Relaxed surfaces of GdPd3P (P4/nmm)

Miller indices refer to the conventional cell with roughly a = 5.7 Å, c = 5.4 Å. A slab's termination, or an adsorbate's site, needn't be the most stable one. Unless it was free, the lattice is the bulk crystal's, which may come from another functional.

A (001) slab (4 Gd, 4 P and 12 Pd atoms, net moment 27.9 μB), relaxed in RPBE with the first 13 atoms held:
20
Lattice="5.7781 0 0 0 5.7781 0 0 0 25.8013" pbc="T T F"
Pd 4.334 4.334 6.394
Gd 4.334 1.445 7.657
Gd 1.445 4.334 7.657
Pd 1.445 1.445 7.937
P 4.334 4.334 8.723
Pd 0 0 10.046
Pd 2.889 0 10.046
Pd 0 2.889 10.046
Pd 2.889 2.889 10.046
P 1.445 1.445 11.329
Pd 4.334 4.334 11.972
Gd 4.334 1.445 12.802
Gd 1.445 4.334 12.802
Pd 1.445 1.445 13.593
P 4.334 4.334 14.238
Pd 2.895 2.895 15.439
Pd 5.772 2.895 15.439
Pd 2.895 5.772 15.439
Pd 5.772 5.772 15.439
P 1.445 1.445 16.579

A (001) slab with N added as an adsorbate (4 Gd, 1 N, 4 P and 12 Pd atoms, net moment 28 μB), relaxed in RPBE with the first 15 atoms held:
21
Lattice="5.7781 0 0 0 5.7781 0 0 0 25.8013" pbc="T T F"
P 1.445 1.445 6.725
Pd 2.901 2.901 7.842
Pd 5.766 2.901 7.842
Pd 2.901 5.766 7.842
Pd 5.766 5.766 7.842
P 4.334 4.334 9.062
Pd 1.445 1.445 9.67
Gd 4.334 1.445 10.5
Gd 1.445 4.334 10.5
Pd 4.334 4.334 11.329
P 1.445 1.445 11.972
Pd 0 0 13.256
Pd 2.889 0 13.256
Pd 0 2.889 13.256
Pd 2.889 2.889 13.256
P 4.277 4.39 14.58
Pd 1.558 1.331 15.268
Gd 4.435 1.582 15.822
Gd 1.307 4.232 15.822
N 0.454 2.435 16.652
Pd 4.181 4.486 16.895
